Relaxed crystal structures

Pb2AlTaO6 (Fm-3m), relaxed in HSE06:
{"group": "Fm-3m", "cell": {"a": 7.837}, "sites": [["Pb", "8c", 0.25, 0.25, 0.25], ["Al", "4a", 0, 0, 0], ["Ta", "4b", 0.5, 0.5, 0.5], ["O", "24e", 0.2465, 0, 0]]}

Sr8Al4TaNb3O24 (Pm-3m), relaxed in HSE06:
{"group": "Pm-3m", "cell": {"a": 7.772}, "sites": [["Sr", "8g", 0.2503, 0.2503, 0.2503], ["Ta", "1a", 0, 0, 0], ["Nb", "3c", 0, 0.5, 0.5], ["Al", "1b", 0.5, 0.5, 0.5], ["Al", "3d", 0.5, 0, 0], ["O", "6e", 0.2541, 0, 0], ["O", "6f", 0.2538, 0.5, 0.5], ["O", "12h", 0.2464, 0.5, 0]]}

Sr4Al2TaNbO12 (P4/mmm), relaxed in HSE06:
{"group": "P4/mmm", "cell": {"a": 5.498, "c": 7.774}, "sites": [["Sr", "4i", 0, 0.5, 0.2494], ["Nb", "1a", 0, 0, 0], ["Ta", "1d", 0.5, 0.5, 0.5], ["Al", "1c", 0.5, 0.5, 0], ["Al", "1b", 0, 0, 0.5], ["O", "2g", 0, 0, 0.2535], ["O", "2h", 0.5, 0.5, 0.2459], ["O", "4j", 0.2536, 0.2536, 0], ["O", "4k", 0.246, 0.246, 0.5]]}

Ba2Sr2Al2TaNbO12 (Pmmm), relaxed in HSE06:
{"group": "Pmmm", "cell": {"a": 5.566, "b": 5.565, "c": 7.854}, "sites": [["Ba", "2r", 0, 0.5, 0.2494], ["Sr", "2s", 0.5, 0, 0.2493], ["Nb", "1a", 0, 0, 0], ["Ta", "1h", 0.5, 0.5, 0.5], ["Al", "1f", 0.5, 0.5, 0], ["Al", "1c", 0, 0, 0.5], ["O", "2q", 0, 0, 0.2526], ["O", "2t", 0.5, 0.5, 0.2467], ["O", "4y", 0.2562, 0.2489, 0], ["O", "4z", 0.2508, 0.2436, 0.5]]}

Sr16Al8Ta3Nb5O48 (P4/mmm), relaxed in HSE06:
{"group": "P4/mmm", "cell": {"a": 7.773, "c": 15.547}, "sites": [["Sr", "8r", 0.25, 0.25, 0.1254], ["Sr", "8r", 0.2504, 0.2504, 0.3749], ["Ta", "1a", 0, 0, 0], ["Ta", "1c", 0.5, 0.5, 0], ["Ta", "1b", 0, 0, 0.5], ["Nb", "1d", 0.5, 0.5, 0.5], ["Nb", "4i", 0, 0.5, 0.2501], ["Al", "2f", 0, 0.5, 0], ["Al", "2e", 0, 0.5, 0.5], ["Al", "2g", 0, 0, 0.2501], ["Al", "2h", 0.5, 0.5, 0.25], ["O", "4l", 0.254, 0, 0], ["O", "4n", 0.246, 0.5, 0], ["O", "4m", 0.2541, 0, 0.5], ["O", "4o", 0.2464, 0.5, 0.5], ["O", "8s", 0.2464, 0, 0.2501], ["O", "8t", 0.2537, 0.5, 0.2501], ["O", "2g", 0, 0, 0.1271], ["O", "2g", 0, 0, 0.373], ["O", "2h", 0.5, 0.5, 0.1271], ["O", "2h", 0.5, 0.5, 0.3731], ["O", "4i", 0, 0.5, 0.1233], ["O", "4i", 0, 0.5, 0.3768]]}

Sr2LaAl2NbO9 (P-3m1), relaxed in HSE06:
{"group": "P-3m1", "cell": {"a": 5.434, "c": 6.708}, "sites": [["La", "1a", 0, 0, 0], ["Sr", "2d", "1/3", "2/3", 0.6817], ["Al", "2d", "1/3", "2/3", 0.1557], ["Nb", "1b", 0, 0, 0.5], ["O", "3e", 0.5, 0, 0], ["O", "6i", 0.1675, 0.8325, 0.3256]]}

Sr16Al8Ta3Nb5O48 (R-3m), relaxed in HSE06:
{"group": "R-3m", "cell": {"a": 10.993, "c": 26.927}, "sites": [["Sr", "6c", 0, 0, 0.125], ["Sr", "6c", 0, 0, 0.3752], ["Sr", "18h", 0.5001, 0.4999, 0.1253], ["Sr", "18h", 0.5003, 0.4997, 0.3752], ["Ta", "9e", 0.5, 0, 0], ["Nb", "3a", 0, 0, 0], ["Nb", "3b", 0, 0, 0.5], ["Nb", "9d", 0.5, 0, 0.5], ["Al", "6c", 0, 0, 0.2501], ["Al", "18h", 0.4999, 0.5001, 0.2501], ["O", "18h", 0.0845, 0.169, 0.0423], ["O", "18h", 0.0846, 0.1692, 0.5422], ["O", "18h", 0.5846, 0.1692, 0.0424], ["O", "18h", 0.5846, 0.1692, 0.5422], ["O", "36i", 0.0846, 0.6693, 0.0424], ["O", "36i", 0.0846, 0.6691, 0.5423]]}

Sr16Al8Ta3Nb5O48 (P4/mmm), relaxed in HSE06:
{"group": "P4/mmm", "cell": {"a": 5.497, "c": 31.09}, "sites": [["Sr", "4i", 0, 0.5, 0.0626], ["Sr", "4i", 0, 0.5, 0.1879], ["Sr", "4i", 0, 0.5, 0.3127], ["Sr", "4i", 0, 0.5, 0.4375], ["Ta", "1a", 0, 0, 0], ["Ta", "2h", 0.5, 0.5, 0.1251], ["Nb", "2g", 0, 0, 0.2502], ["Nb", "2h", 0.5, 0.5, 0.3751], ["Nb", "1b", 0, 0, 0.5], ["Al", "1c", 0.5, 0.5, 0], ["Al", "2g", 0, 0, 0.1251], ["Al", "2h", 0.5, 0.5, 0.2502], ["Al", "2g", 0, 0, 0.3751], ["Al", "1d", 0.5, 0.5, 0.5], ["O", "2g", 0, 0, 0.0635], ["O", "2g", 0, 0, 0.1868], ["O", "2g", 0, 0, 0.3136], ["O", "2g", 0, 0, 0.4366], ["O", "2h", 0.5, 0.5, 0.0616], ["O", "2h", 0.5, 0.5, 0.1887], ["O", "2h", 0.5, 0.5, 0.3117], ["O", "2h", 0.5, 0.5, 0.4385], ["O", "4j", 0.254, 0.254, 0], ["O", "8r", 0.246, 0.246, 0.1252], ["O", "8r", 0.2536, 0.2536, 0.2502], ["O", "8r", 0.2464, 0.2464, 0.3751], ["O", "4k", 0.2536, 0.2536, 0.5]]}
